Relaxed point defects in Sc3ZrN3 (I-43m)

Each is one defect in a periodic cell, named by the atoms that it adds and removes. Nearby atoms may have rearranged, and its site needn't be the most stable one. Unless it was free, the lattice is the bulk crystal's, which may come from another functional.

One interstitial N atom (N37Sc36Zr12), relaxed in r2SCAN with the lattice free:
85
Lattice="-0.0024 -9.0704 -0.0038 0.0024 0.0038 9.0704 -13.6131 4.5335 4.5335" pbc="T T T"
N -1.144 -5.688 1.139
Sc -1.128 -3.517 1.139
N -3.388 1.125 1.136
Zr -1.148 -7.882 1.195
N -3.403 -3.409 1.156
Zr -5.727 -5.729 3.349
Zr -3.356 -3.361 3.346
N -1.144 -7.938 3.39
Sc -10.111 -5.692 3.386
N -7.934 -5.677 3.4
Sc -1.042 -5.676 3.401
Sc -8.059 -3.404 3.403
N -1.153 -3.403 3.398
N -3.402 -1.163 3.4
N -7.947 -1.145 3.384
Sc -5.682 -1.042 3.396
Sc -3.405 1.028 3.396
N -5.681 1.145 3.402
Sc -1.151 -1.152 3.503
Sc -10.212 -1.138 3.494
Sc -7.939 1.13 3.502
Sc -1.128 -7.938 5.561
Sc -7.954 -1.15 5.572
Sc -10.231 1.121 5.571
N -3.403 -7.921 5.669
Sc -8.059 -5.674 5.674
Zr -3.356 -5.732 5.717
N -1.153 -5.68 5.674
N -12.489 -3.414 5.663
Sc -10.215 -3.409 5.668
N -7.92 -3.407 5.671
Zr -5.747 -3.354 5.724
Sc -1.033 -3.419 5.659
N -5.683 -1.164 5.671
Sc -12.485 -1.141 5.667
N -10.215 -1.137 5.689
N -1.137 -1.144 5.688
Sc -3.422 -1.04 5.661
Sc -5.683 1.03 5.676
N -7.949 1.127 5.695
N -12.485 1.159 5.667
Zr -12.416 3.385 5.736
N -10.228 3.388 5.677
Zr -1.243 -1.237 7.841
N -7.947 -5.694 7.933
N -3.402 -5.677 7.915
Sc -10.212 -5.584 7.94
Sc -1.151 -5.575 7.925
Sc -7.954 -3.506 7.928
Sc -12.485 -3.411 7.936
N -10.215 -3.389 7.941
N -5.683 -3.406 7.914
N -1.137 -3.39 7.934
Zr -10.262 -1.189 7.889
N -12.462 -1.139 7.938
Sc -5.587 -1.139 7.938
N -3.393 -1.146 7.932
Sc -12.577 1.121 7.921
N -5.694 1.131 7.935
Sc -3.505 1.13 7.939
Zr -7.893 1.176 7.891
N -12.475 3.387 7.926
Sc -5.682 -5.681 8.035
Sc -3.422 -3.417 8.038
Sc -3.405 -5.681 10.106
Sc -5.683 -3.402 10.108
Sc -12.474 3.402 10.098
N -5.681 -5.676 10.222
Sc -7.939 -5.576 10.208
Sc -10.231 -3.507 10.199
N -12.485 -3.411 10.236
N -7.949 -3.382 10.205
Sc -12.577 -1.157 10.199
N -5.694 -1.143 10.209
Sc -3.505 -1.139 10.207
N -12.456 1.126 10.204
Sc -5.575 1.131 10.208
N -10.217 3.378 10.212
Zr -7.893 -1.187 10.254
Zr -10.263 1.173 10.251
N -10.228 -3.4 12.465
Zr -12.416 -3.342 12.462
N -12.475 -1.152 12.465
Sc -12.474 1.02 12.479
N -10.217 1.135 12.456
